Relaxed structures from a DFT study of Sn(NMe2)4 adsorbed on bare monoclinic HfO2(-111)

They can include metastable forms and reference structures, such as a clean host or a free molecule. Learned potentials proposed many of the starting structures, and made any amorphous part.

A slab (C8H24Hf36N4O72Sn), relaxed in r2SCAN+rVV10 with the first 36 atoms held:
145
Lattice="11.8704 0 0 -4.9449 11.0328 0 0 0 33" pbc="T T F"
O 7.925 3.174 5
O 2.319 6.852 5
O -3.286 10.529 5
O 10.59 0.415 5.448
O 4.985 4.093 5.448
O -0.62 7.771 5.448
O 4.385 0.5 5.553
O -1.22 4.177 5.553
O 5.045 7.855 5.553
O 8.164 0.628 5.949
Hf 9.442 2.306 5.904
O 2.559 4.306 5.949
Hf 3.837 5.984 5.904
O -3.046 7.983 5.949
Hf -1.768 9.662 5.904
O 1.771 1.988 6.135
O 8.036 5.665 6.135
O 2.431 9.343 6.135
Hf 3.791 2.556 6.16
Hf -1.815 6.234 6.16
Hf 4.451 9.911 6.16
Hf 6.25 0.095 6.445
Hf 0.579 0.316 6.425
Hf 0.645 3.773 6.445
Hf 6.844 3.994 6.425
Hf 6.91 7.45 6.445
Hf 1.239 7.671 6.425
O 5.826 2.099 6.943
O 0.221 5.776 6.943
O 6.486 9.454 6.943
O -0.571 2.208 7.154
O 5.695 5.886 7.154
O 0.089 9.564 7.154
O 8.513 3.061 7.492
O 2.908 6.738 7.492
O -2.697 10.416 7.492
O 3.74 2.89 8.133
O -1.863 6.566 8.123
O 4.388 10.262 8.128
O 6.645 0.187 8.503
O 1.03 3.859 8.498
O 7.293 7.522 8.494
O 0.223 0.279 8.732
O 6.495 3.93 8.737
O 0.893 7.623 8.73
Hf 5.495 2.018 9.039
Hf -0.113 5.7 9.026
Hf 6.13 9.393 9.044
O 4.217 0.434 9.187
O -1.396 4.112 9.209
O 4.875 7.776 9.183
Hf -0.288 2.253 9.31
Hf 5.979 5.911 9.26
Hf 0.381 9.604 9.271
Hf 8.54 3.524 9.503
Hf 2.938 7.217 9.494
Hf -2.674 10.9 9.483
O 9.646 1.68 9.606
O 4.033 5.342 9.56
O -1.556 9.033 9.576
Hf 2.769 3.756 9.736
Hf -2.838 7.446 9.711
Hf 8.393 0.069 9.775
O 1.765 1.841 10.042
O 8.036 5.503 10.045
O 2.418 9.196 10.064
O -3.968 9.29 10.223
O 7.221 1.919 10.32
O 1.614 5.591 10.276
O -1.075 6.581 10.622
O 5.135 10.201 10.629
O 4.51 2.879 10.651
O -0.228 2.777 11.32
O 5.982 6.351 11.267
O 0.411 10.106 11.278
O 3.227 7.224 11.599
O -2.366 10.948 11.617
O 8.839 3.557 11.674
O 2.419 3.675 11.838
O -3.193 7.4 11.774
O 8.067 0.019 11.895
O 0.178 0.115 12.316
Hf 1.388 1.76 12.284
Hf 7.648 5.479 12.305
Hf 2.008 5.678 12.321
Hf 2.079 9.141 12.336
Hf -3.613 9.37 12.278
Hf 7.599 2.003 12.385
Hf 4.447 3.222 12.618
O 6.476 3.796 12.637
Hf -1.13 6.977 12.568
O 0.894 7.473 12.604
O 6.344 8.782 12.677
Hf 5.15 10.536 12.702
Hf 5.059 7.143 12.848
O 5.684 1.484 12.862
Hf -1.261 3.611 12.918
O 0.117 5.151 12.903
Hf -0.527 10.835 12.866
O 3.858 5.27 13.234
O -2.341 5.481 13.196
O -1.719 8.961 13.186
O 3.237 1.69 13.333
O 3.911 8.97 13.321
O 9.463 1.623 13.378
O 0.213 2.358 13.849
O 6.603 6.305 13.76
O 0.987 9.949 13.769
H 1.187 0.024 14.556
H -4.14 9.281 14.668
H 7.981 0.153 14.948
N 6.057 10.567 14.864
C -4.384 10.299 15.032
H 8.131 3.42 15.119
N -1.643 3.733 15.167
H 8.629 5.109 15.307
Sn 10.695 1.64 15.451
H 5.692 8.594 15.501
H 7.057 1.5 15.636
C 8.867 4.08 15.588
H 0.319 4.41 15.55
H -0.931 5.671 15.601
H 4.304 9.676 15.698
H 1.679 2.679 15.755
C 5.382 9.612 15.774
C 7.782 0.692 15.877
C -0.703 4.626 15.855
H -4.094 10.285 16.087
N 8.98 1.171 16.508
H 2.294 11.017 16.521
H 2.286 1.302 16.678
C 1.587 2.159 16.708
H 8.746 3.983 16.669
H 5.674 9.781 16.814
N 0.225 1.74 16.946
H -0.772 4.516 16.943
H 1.941 2.827 17.509
C 8.708 1.737 17.808
H 7.853 2.435 17.792
H 0.819 0.058 18.108
C 0.124 0.918 18.129
H 9.571 2.287 18.191
H 10.986 0.526 18.257
H 8.459 0.955 18.544
H 0.375 1.495 19.033

A slab (C8H24Hf36N4O72Sn), relaxed in r2SCAN+rVV10 with the first 36 atoms held:
145
Lattice="11.8704 0 0 -4.9449 11.0328 0 0 0 33" pbc="T T F"
O 7.925 3.174 5
O 2.319 6.852 5
O -3.286 10.529 5
O 10.59 0.415 5.448
O 4.985 4.093 5.448
O -0.62 7.771 5.448
O 4.385 0.5 5.553
O -1.22 4.177 5.553
O 5.045 7.855 5.553
O 8.164 0.628 5.949
Hf 9.442 2.306 5.904
O 2.559 4.306 5.949
Hf 3.837 5.984 5.904
O -3.046 7.983 5.949
Hf -1.768 9.662 5.904
O 1.771 1.988 6.135
O 8.036 5.665 6.135
O 2.431 9.343 6.135
Hf 3.791 2.556 6.16
Hf -1.815 6.234 6.16
Hf 4.451 9.911 6.16
Hf 6.25 0.095 6.445
Hf 0.579 0.316 6.425
Hf 0.645 3.773 6.445
Hf 6.844 3.994 6.425
Hf 6.91 7.45 6.445
Hf 1.239 7.671 6.425
O 5.826 2.099 6.943
O 0.221 5.776 6.943
O 6.486 9.454 6.943
O -0.571 2.208 7.154
O 5.695 5.886 7.154
O 0.089 9.564 7.154
O 8.513 3.061 7.492
O 2.908 6.738 7.492
O -2.697 10.416 7.492
O 3.733 2.893 8.139
O -1.866 6.563 8.127
O 4.4 10.261 8.126
O 6.631 0.191 8.502
O 1.04 3.855 8.501
O 7.298 7.533 8.492
O 0.229 0.266 8.735
O 6.49 3.937 8.733
O 0.883 7.617 8.74
Hf -0.109 5.692 9.027
Hf 6.143 9.379 9.024
Hf 5.471 2.035 9.059
O 4.212 0.424 9.211
O -1.396 4.108 9.187
O 4.874 7.789 9.179
Hf -0.284 2.245 9.264
Hf 5.978 5.914 9.266
Hf 0.372 9.602 9.297
Hf 8.537 3.533 9.502
Hf 2.932 7.226 9.488
Hf -2.666 10.884 9.5
O 9.646 1.673 9.585
O 4.04 5.357 9.579
O -1.575 9.018 9.57
Hf 8.363 0.085 9.735
Hf -2.838 7.422 9.727
Hf 2.8 3.749 9.775
O 8.025 5.506 10.037
O 2.426 9.209 10.02
O 1.764 1.834 10.059
O 7.212 1.92 10.3
O 1.622 5.596 10.279
O -3.994 9.267 10.268
O -1.087 6.547 10.635
O 5.163 10.225 10.633
O 4.521 2.881 10.679
O -0.245 2.763 11.262
O 6.012 6.415 11.267
O 0.382 10.026 11.313
O 8.809 3.571 11.632
O 3.208 7.287 11.597
O -2.379 10.904 11.628
O 8.025 0.009 11.831
O -3.193 7.338 11.809
O 2.444 3.702 11.877
Hf 1.413 1.774 12.291
Hf 7.671 5.46 12.335
Hf 2 5.712 12.316
Hf 2.065 9.146 12.324
Hf -3.6 9.341 12.303
Hf 7.591 1.999 12.35
O 0.214 0.12 12.567
Hf -1.142 6.885 12.597
Hf 5.131 10.589 12.589
O 6.479 3.791 12.658
O 0.877 7.471 12.664
Hf 4.447 3.253 12.757
Hf 5.073 7.181 12.84
Hf -1.179 3.469 12.855
O 0.102 5.149 12.858
O 6.372 8.85 12.858
O 5.674 1.475 12.956
Hf -0.57 10.809 12.965
O 9.524 1.603 13.168
O 3.867 5.382 13.213
O -1.728 8.882 13.176
O 3.222 1.663 13.295
O -2.343 5.356 13.331
O 3.94 9.053 13.324
O 0.336 2.578 13.767
O 6.591 6.302 13.761
O 1.058 9.971 13.791
H 7.667 0.572 14.61
H 7.492 2.348 14.918
H -3.219 10.036 14.947
H 1.797 0.783 15.063
H 2.291 3.177 15.128
N 4.427 3.333 15.166
H 2.949 4.816 15.309
N -1.283 10.782 15.265
C 7.665 1.364 15.376
H 6.423 3.982 15.522
H 5.228 5.254 15.467
C -2.741 10.885 15.457
C 3.075 3.773 15.604
H -1.418 8.732 15.657
H 8.67 1.403 15.812
C 5.406 4.236 15.813
H 0.216 9.391 15.78
Sn 4.713 1.424 16.034
C -0.829 9.585 16.007
N 6.683 1.114 16.404
H 2.215 10.064 16.467
H -3.015 10.784 16.512
H 2.975 3.715 16.693
H 5.318 4.203 16.907
H -0.99 9.699 17.086
C 2.077 10.928 17.132
H 1.977 1.617 17.5
H 7.963 0.056 17.674
N 4.042 1.597 17.944
H 1.307 10.688 17.867
C 2.657 1.704 18.347
H 5.98 1.949 18.679
H 2.454 2.676 18.823
C 4.944 1.958 19.019
H 2.387 0.926 19.078
H 4.723 2.965 19.408
H 4.854 1.259 19.863

The free adsorbate (C8H24N4Sn), relaxed in r2SCAN+rVV10:
37
C8H24N4Sn
Sn -0.07 -0.029 -0.02
C 2.329 0.809 1.596
N 1.037 0.162 1.68
C 1.018 -0.912 2.653
H 3.146 0.124 1.315
H 2.596 1.245 2.568
H 2.304 1.623 0.869
H 0.039 -1.395 2.668
H 1.209 -0.513 3.659
H 1.78 -1.686 2.462
C -2.916 -0.995 -0.138
N -1.886 -0.47 0.732
C -2.412 0.261 1.864
H -2.467 -1.545 -0.967
H -3.566 -0.209 -0.557
H -3.564 -1.69 0.413
H -3.009 -0.403 2.504
H -1.599 0.668 2.467
H -3.068 1.097 1.568
C 1.056 -2.717 -0.731
N 0.399 -1.548 -1.277
C 0.731 -1.308 -2.664
H 2.156 -2.65 -0.754
H 0.75 -2.883 0.304
H 0.774 -3.612 -1.303
H 1.814 -1.192 -2.838
H 0.231 -0.409 -3.026
H 0.396 -2.152 -3.284
C 1.143 2.134 -1.776
N -0.074 1.647 -1.163
C -0.984 2.716 -0.804
H 1.826 1.309 -1.993
H 1.683 2.863 -1.15
H 0.917 2.634 -2.728
H -1.893 2.309 -0.358
H -1.278 3.279 -1.7
H -0.549 3.437 -0.093
